Relaxed structures from a DFT study of F on O's site next to P on Si's site in Si2N2O (Cmc21)

They can include metastable forms, forms that only their symmetry keeps from distorting, and reference structures, such as a clean host or a free molecule. Many lattices were held, and may come from another functional. Learned potentials proposed many of the starting structures, and made any amorphous part.

A supercell with the defect (1 F, 64 N, 31 O, 1 P and 63 Si atoms), relaxed in r2SCAN:
160
Lattice="4.4423 8.2515 -9.7118 -4.4423 -8.2515 -9.7118 -13.327 -2.7505 0" pbc="T T T"
N -1.96 -0.69 -18.671
Si -11.765 -3.582 -16.99
Si -10.464 -0.835 -17.004
Si -7.302 -0.836 -16.983
Si -1.592 -0.821 -16.998
O -8.884 -1.158 -16.784
O -13.344 -3.88 -16.742
N -1.989 0.688 -16.251
N -11.378 -2.074 -16.243
N -6.391 -2.084 -16.233
N -2.506 -2.07 -16.247
N -6.927 0.684 -16.248
Si -10.457 -4.679 -14.563
Si -7.314 -4.678 -14.566
Si -11.757 -1.913 -14.58
Si -6.023 -1.931 -14.565
Si -2.88 -1.926 -14.577
Si -10.451 0.827 -14.575
Si -7.304 0.827 -14.578
Si -1.593 0.836 -14.583
O -0.012 1.14 -14.354
O -8.885 -4.349 -14.334
O -4.451 -1.618 -14.323
O -8.878 1.145 -14.329
N -10.836 -6.166 -13.77
N -11.355 -3.414 -13.826
N -6.394 -3.436 -13.809
N -2.487 -3.428 -13.817
N -10.837 -0.675 -13.818
N -6.937 -0.681 -13.815
N -1.99 -0.663 -13.829
N -6.394 2.071 -13.813
N -2.505 2.08 -13.818
Si -11.772 -3.536 -12.18
Si -1.611 -0.801 -12.162
Si -10.507 -6.284 -12.066
Si -7.343 -6.317 -12.132
Si -6.005 -3.57 -12.144
Si -2.859 -3.574 -12.145
Si -10.455 -0.825 -12.146
Si -7.31 -0.829 -12.142
Si -6.03 1.925 -12.141
Si -2.886 1.932 -12.145
Si -1.571 4.664 -12.144
Si 1.578 4.665 -12.146
O -13.357 -3.795 -11.998
O -8.921 -6.564 -11.856
O -4.433 -3.887 -11.904
O -8.883 -1.156 -11.907
O -4.457 1.612 -11.903
O 0.003 4.338 -11.907
N -15.285 -7.581 -11.388
N -11.395 -7.591 -11.363
N -6.915 -4.815 -11.384
N -11.39 -2.05 -11.394
N -6.378 -2.063 -11.382
N -2.478 -2.07 -11.389
N -10.818 0.682 -11.386
N -6.942 0.678 -11.383
N -1.988 0.686 -11.381
N -6.406 3.428 -11.382
N -2.503 3.433 -11.386
N 1.948 6.172 -11.39
N -11.011 -4.812 -11.308
P -11.885 -4.878 -9.778
Si -16.225 -10.201 -9.716
Si -14.956 -7.468 -9.709
Si -11.802 -7.533 -9.699
Si -6.041 -7.441 -9.725
Si -7.225 -4.665 -9.714
Si -11.752 -1.919 -9.719
Si -5.981 -1.909 -9.713
Si -2.842 -1.918 -9.715
Si -10.449 0.814 -9.713
Si -7.304 0.819 -9.708
Si -1.577 0.833 -9.718
Si -6.024 3.571 -9.711
Si -2.877 3.569 -9.712
Si -1.553 6.292 -9.713
Si 1.584 6.308 -9.717
O -4.47 -7.133 -9.505
O -4.412 -1.567 -9.483
O -8.877 1.132 -9.459
O -0.004 1.181 -9.511
O -4.45 3.902 -9.473
O 0.014 6.615 -9.472
O -13.378 -7.337 -9.43
F -8.755 -4.311 -9.438
N -11.04 -6.156 -8.97
N -6.923 -6.176 -8.967
N -6.314 -3.427 -8.957
N -2.495 -3.434 -8.958
N -10.82 -0.697 -8.952
N -1.923 -0.677 -8.953
N -6.385 2.062 -8.953
N -2.51 2.062 -8.955
N -6.958 4.801 -8.954
N -1.938 4.795 -8.954
N 1.959 4.805 -8.957
N -15.358 -8.952 -8.94
N -11.327 -8.973 -8.932
N -11.408 -3.441 -8.942
N -6.92 -0.684 -8.947
Si -10.507 -6.286 -7.336
Si -7.339 -6.317 -7.307
Si -5.996 -3.578 -7.274
Si -2.86 -3.581 -7.282
Si -11.751 -3.55 -7.257
Si -10.44 -0.821 -7.28
Si -7.296 -0.825 -7.274
Si -1.567 -0.823 -7.278
Si -6.018 1.922 -7.279
Si -2.873 1.92 -7.282
Si -1.568 4.661 -7.28
Si 1.579 4.668 -7.286
O -8.926 -6.62 -7.159
O -13.324 -3.888 -7
O -4.429 -3.913 -7.01
O -8.87 -1.149 -7.036
O -4.445 1.607 -7.03
O 0.006 4.34 -7.041
N -15.26 -7.573 -6.535
N -10.848 -4.809 -6.524
N -6.951 -4.814 -6.54
N -11.371 -2.051 -6.52
N -6.374 -2.069 -6.525
N -2.494 -2.07 -6.533
N -10.814 0.686 -6.528
N -6.929 0.682 -6.511
N -1.951 0.682 -6.524
N -6.404 3.424 -6.521
N -2.491 3.424 -6.523
Si -10.467 -4.674 -4.857
Si -7.319 -4.666 -4.864
Si -6.008 -1.922 -4.852
Si -2.864 -1.927 -4.86
Si -10.448 0.828 -4.854
Si -1.581 0.831 -4.851
Si -11.758 -1.915 -4.849
Si -7.298 0.837 -4.834
O -8.893 -4.345 -4.621
O -4.436 -1.606 -4.607
O -8.876 1.144 -4.6
O -0.006 1.161 -4.612
N -11.39 -3.43 -4.102
N -6.391 -3.432 -4.104
N -2.489 -3.434 -4.106
N -10.83 -0.679 -4.098
N -6.927 -0.681 -4.095
N -1.944 -0.684 -4.106
N -2.516 2.064 -4.093
Si -11.764 -3.579 -2.43
Si -10.457 -0.836 -2.427
Si -7.308 -0.84 -2.43
Si -1.588 -0.828 -2.433
O -13.34 -3.883 -2.18
O -8.883 -1.167 -2.193
N -11.381 -2.077 -1.671
N -6.382 -2.08 -1.671
N -1.995 0.671 -1.678
